Relaxed point defects in TeGe2Se (R3m)

Each is one defect in a periodic cell, named by the atoms that it adds and removes. Nearby atoms may have rearranged, and its site needn't be the most stable one. Unless it was free, the lattice is the bulk crystal's, which may come from another functional.

One Te vacancy (Ge24Se12Te11, charge -3, atomic moments summing to 0.6 μB), loosely relaxed in r2SCAN+rVV10:
47
Lattice="-7.7892 2.2485 -7.929 -1.9473 -7.8699 -7.929 -9.7365 1.1243 7.929" pbc="T T T"
Ge -9.862 -3.357 -12.388
Se -9.713 -5.605 -11.132
Te -3.874 -4.509 -7.871
Te -5.828 -1.129 -7.874
Te -15.66 -4.492 -7.83
Te -11.688 -4.495 -7.813
Te -7.776 -4.531 -7.824
Te -13.624 -1.135 -7.817
Te -9.703 -1.148 -7.832
Ge -18.024 -3.586 -6.608
Ge -7.752 0.398 -6.625
Ge -3.537 -6.836 -6.502
Ge -7.731 -6.796 -6.328
Ge -5.854 -3.39 -6.277
Ge -11.597 0.016 -6.312
Ge -9.676 -3.407 -6.225
Ge -13.631 -3.334 -6.248
Ge -16.165 -2.564 -4.946
Ge -7.774 -1.681 -4.931
Ge -5.803 -5.686 -4.568
Ge -9.587 -5.656 -4.481
Ge -13.606 -5.628 -4.502
Ge -3.915 -2.264 -4.497
Ge -11.708 -2.248 -4.487
Ge -13.589 0.996 -4.475
Ge -5.855 1.092 -4.502
Ge -9.75 1.166 -4.536
Se -7.72 -4.61 -3.266
Se -15.603 -4.465 -3.298
Se -17.551 -1.176 -3.28
Se -9.632 -1.055 -3.305
Se -5.862 -1.102 -3.263
Se -11.628 -4.523 -3.205
Se -3.921 -4.444 -3.159
Se -13.502 -1.125 -3.209
Se -11.623 2.244 -3.216
Te -9.761 -3.395 0.099
Te -7.773 -0.06 0.1
Te -11.663 0.031 0.071
Te -3.778 -0.014 0.073
Ge -11.682 -2.224 1.593
Ge -9.69 1.13 1.625
Ge -13.642 1.155 1.6
Ge -7.726 -2.308 1.701
Ge -9.734 -1.142 3.436
Se -7.769 -0.054 4.722
Se -11.66 0.018 4.729

One interstitial Ge atom (Ge25Se12Te12, charge +3, atomic moments summing to 0.7 μB), relaxed in r2SCAN+rVV10:
49
Lattice="-7.7892 2.2485 -7.929 -1.9473 -7.8699 -7.929 -9.7365 1.1243 7.929" pbc="T T T"
Te -9.718 -5.586 -15.807
Ge -9.675 -3.355 -12.415
Se -9.645 -5.577 -11.151
Te -11.648 -4.471 -7.959
Te -15.582 -4.347 -7.999
Te -7.792 -4.5 -7.893
Te -9.679 -1.082 -7.946
Te -3.868 -4.439 -7.839
Te -5.767 -1.126 -7.833
Ge -13.593 -3.316 -6.458
Ge -7.772 -6.767 -6.418
Ge -3.884 -6.72 -6.354
Ge -5.862 -3.385 -6.419
Ge -17.479 -3.344 -6.394
Ge -9.749 -3.321 -6.433
Ge -11.627 0.047 -6.428
Ge -7.765 0.029 -6.365
Ge -11.697 -2.188 -4.564
Ge -5.894 -5.837 -4.454
Ge -9.693 -5.621 -4.535
Ge -13.493 -5.418 -4.51
Ge -15.566 -2.245 -4.53
Ge -8.003 -2.203 -4.5
Ge -13.568 1.079 -4.538
Ge -9.701 1.14 -4.51
Ge -5.796 1.181 -4.506
Ge -4.851 -2.812 -4.125
Se -7.785 -4.493 -3.267
Se -13.601 -1.108 -3.266
Se -15.51 -4.443 -3.222
Se -11.599 -4.369 -3.235
Se -17.443 -1.075 -3.217
Se -9.81 -1.074 -3.231
Se -11.665 2.146 -3.175
Se -6.162 -1.101 -3.063
Se -4.035 -4.792 -3.015
Te -11.545 0.068 -0.248
Te -9.597 -3.446 -0.064
Te -5.79 -3.336 -0.013
Te -7.756 0.015 -0.016
Te -3.843 0.038 -0.014
Ge -11.508 -2.129 1.332
Ge -13.42 1.2 1.32
Ge -7.722 -2.232 1.493
Ge -9.696 1.156 1.473
Ge -12.676 -0.585 2.942
Ge -9.489 -1.101 3.434
Se -7.632 0.02 4.711
Se -11.374 0.192 4.754

Te in place of one Ge atom (Ge23Se12Te13, charge +2), relaxed in r2SCAN+rVV10:
48
Lattice="-7.7892 2.2485 -7.929 -1.9473 -7.8699 -7.929 -9.7365 1.1243 7.929" pbc="T T T"
Ge -9.744 -3.418 -12.461
Se -9.749 -5.624 -11.17
Se -5.921 -5.609 -11.17
Se -7.804 -2.337 -11.167
Te -15.591 -4.515 -7.947
Te -11.666 -4.521 -7.858
Te -3.911 -4.48 -7.901
Te -9.725 -1.161 -7.94
Te -5.824 -1.16 -7.902
Te -7.818 -4.514 -7.815
Ge -11.661 0.005 -6.492
Ge -3.892 -6.753 -6.434
Ge -17.536 -3.377 -6.43
Ge -5.84 -3.37 -6.354
Ge -13.648 -3.348 -6.436
Ge -7.792 0.003 -6.447
Ge -7.774 -6.765 -6.33
Ge -9.738 -3.348 -6.33
Ge -15.599 -2.282 -4.558
Ge -11.676 -2.119 -4.604
Ge -13.554 1.056 -4.585
Ge -9.723 1.138 -4.563
Ge -13.734 -5.602 -4.488
Ge -5.771 -5.648 -4.511
Ge -7.764 -2.18 -4.521
Ge -3.89 -2.248 -4.482
Ge -5.895 1.139 -4.533
Te -9.851 -5.646 -4.087
Se -13.571 -1.115 -3.32
Se -9.712 -1.056 -3.268
Se -11.623 2.235 -3.26
Se -3.843 -4.519 -3.23
Se -7.608 -4.372 -3.165
Se -11.92 -4.144 -3.207
Se -5.842 -1.074 -3.228
Se -15.42 1.811 -3.179
Te -5.85 -3.36 -0.051
Te -9.764 -3.379 -0.021
Te -3.923 0.02 0.006
Te -11.673 0.007 0.077
Te -7.811 0.037 0.071
Ge -7.799 -2.266 1.495
Ge -11.688 -2.267 1.554
Ge -13.642 1.134 1.551
Ge -9.732 1.133 1.614
Ge -9.72 -1.244 3.442
Se -11.669 -0.001 4.714
Te -9.742 1.112 7.891

Te in place of one Ge atom (Ge23Se12Te13, charge +1, atomic moments summing to 0.7 μB), relaxed in r2SCAN+rVV10:
48
Lattice="-7.7892 2.2485 -7.929 -1.9473 -7.8699 -7.929 -9.7365 1.1243 7.929" pbc="T T T"
Ge -9.73 -3.422 -12.512
Se -9.736 -5.622 -11.21
Te -15.577 -4.519 -7.977
Te -3.928 -4.482 -7.898
Te -9.731 -1.173 -7.922
Te -5.84 -1.163 -7.906
Te -11.641 -4.535 -7.811
Te -7.821 -4.517 -7.789
Ge -17.527 -3.377 -6.467
Ge -11.655 0.007 -6.464
Ge -3.888 -6.751 -6.422
Ge -13.643 -3.338 -6.44
Ge -7.789 0.008 -6.435
Ge -7.763 -6.757 -6.278
Ge -9.723 -3.351 -6.274
Ge -5.833 -3.361 -6.34
Ge -15.606 -2.276 -4.605
Ge -11.711 -2.148 -4.603
Ge -13.586 1.049 -4.592
Ge -9.743 1.123 -4.571
Ge -5.894 1.144 -4.587
Ge -13.769 -5.625 -4.52
Ge -5.758 -5.628 -4.503
Ge -3.891 -2.256 -4.504
Ge -7.745 -2.196 -4.506
Te -9.87 -5.65 -3.969
Se -15.658 -4.473 -3.279
Se -3.793 -4.523 -3.251
Se -17.528 -1.214 -3.268
Se -13.61 -1.125 -3.323
Se -9.724 -1.073 -3.269
Se -5.826 -1.039 -3.252
Se -11.629 2.234 -3.263
Se -12.011 -4.18 -3.205
Se -15.468 1.792 -3.181
Se -7.45 -4.304 -3.125
Te -9.762 -3.373 -0.048
Te -5.837 -3.349 -0.043
Te -3.928 0.024 0.021
Te -11.662 0.012 0.062
Te -7.811 0.064 0.119
Ge -11.678 -2.26 1.527
Ge -7.796 -2.265 1.495
Ge -13.631 1.135 1.522
Ge -9.728 1.135 1.692
Ge -9.757 -1.248 3.419
Se -11.678 -0.002 4.703
Te -9.754 1.106 7.877

Ge in place of one Se atom (Ge25Se11Te12, charge -2), relaxed in r2SCAN+rVV10:
48
Lattice="-7.7892 2.2485 -7.929 -1.9473 -7.8699 -7.929 -9.7365 1.1243 7.929" pbc="T T T"
Te -9.734 -5.621 -15.779
Ge -9.764 -3.526 -12.355
Ge -9.726 -5.625 -10.911
Te -11.738 -4.505 -7.937
Te -7.782 -4.486 -7.947
Te -3.889 -4.516 -7.871
Te -13.601 -1.102 -7.855
Te -9.731 -1.101 -7.893
Te -5.848 -1.117 -7.872
Te -15.608 -4.494 -7.85
Ge -7.792 -6.737 -6.426
Ge -9.734 -3.371 -6.43
Ge -5.818 -3.358 -6.363
Ge -13.606 -3.349 -6.363
Ge -3.855 -6.743 -6.311
Ge -17.517 -3.372 -6.287
Ge -7.763 0.034 -6.31
Ge -11.541 0.087 -6.266
Ge -9.775 -5.656 -4.606
Ge -13.648 -5.622 -4.566
Ge -11.683 -2.259 -4.568
Ge -7.817 -2.287 -4.557
Ge -3.941 -2.282 -4.56
Ge -13.628 1.122 -4.571
Ge -5.878 -5.645 -4.546
Ge -15.593 -2.258 -4.516
Ge -9.622 1.18 -4.415
Ge -5.976 1.17 -4.428
Se -15.51 -4.477 -3.253
Se -11.658 -4.493 -3.293
Se -7.803 -4.506 -3.29
Se -3.927 -4.481 -3.255
Se -9.71 -1.169 -3.267
Se -5.837 -1.167 -3.261
Se -13.583 -1.096 -3.281
Se -11.714 2.278 -3.254
Se -17.491 -1.093 -3.242
Te -7.813 -0.039 0.005
Te -3.876 -0.001 0.033
Te -9.741 -3.4 0.081
Te -11.735 -0.037 0.068
Ge -9.773 1.113 1.52
Ge -7.747 -2.234 1.58
Ge -11.676 -2.337 1.653
Ge -13.697 1.164 1.652
Ge -9.751 -1.163 3.37
Se -7.769 0.013 4.631
Se -11.648 0.018 4.65

Ge in place of one Se atom (Ge25Se11Te12, charge -1, atomic moments summing to 0.6 μB), relaxed in r2SCAN+rVV10:
48
Lattice="-7.7892 2.2485 -7.929 -1.9473 -7.8699 -7.929 -9.7365 1.1243 7.929" pbc="T T T"
Te -9.733 -5.62 -15.787
Ge -9.76 -3.472 -12.303
Ge -9.719 -5.61 -10.926
Te -15.602 -4.494 -7.863
Te -11.721 -4.514 -7.948
Te -7.78 -4.488 -7.947
Te -3.894 -4.517 -7.881
Te -13.614 -1.115 -7.876
Te -9.731 -1.11 -7.911
Te -5.853 -1.115 -7.883
Ge -7.788 -6.746 -6.43
Ge -13.622 -3.353 -6.374
Ge -9.736 -3.375 -6.438
Ge -5.821 -3.362 -6.378
Ge -3.874 -6.762 -6.332
Ge -17.526 -3.364 -6.298
Ge -7.782 0.027 -6.326
Ge -11.584 0.058 -6.322
Ge -9.765 -5.641 -4.581
Ge -11.687 -2.256 -4.563
Ge -13.637 1.121 -4.566
Ge -13.635 -5.626 -4.548
Ge -5.872 -5.645 -4.547
Ge -15.584 -2.268 -4.512
Ge -7.816 -2.278 -4.548
Ge -3.913 -2.265 -4.543
Ge -5.931 1.138 -4.376
Ge -9.628 1.171 -4.411
Se -11.66 -4.485 -3.281
Se -7.798 -4.51 -3.278
Se -13.598 -1.11 -3.278
Se -9.726 -1.15 -3.256
Se -11.707 2.255 -3.26
Se -15.499 -4.486 -3.238
Se -3.914 -4.467 -3.246
Se -5.823 -1.163 -3.242
Se -17.48 -1.081 -3.229
Te -7.816 -0.036 0.012
Te -3.89 -0.002 0.01
Te -9.745 -3.393 0.061
Te -11.736 -0.032 0.075
Ge -9.77 1.119 1.521
Ge -11.681 -2.318 1.627
Ge -7.766 -2.247 1.569
Ge -13.7 1.164 1.632
Ge -9.744 -1.15 3.395
Se -7.764 0.008 4.646
Se -11.64 0.022 4.667
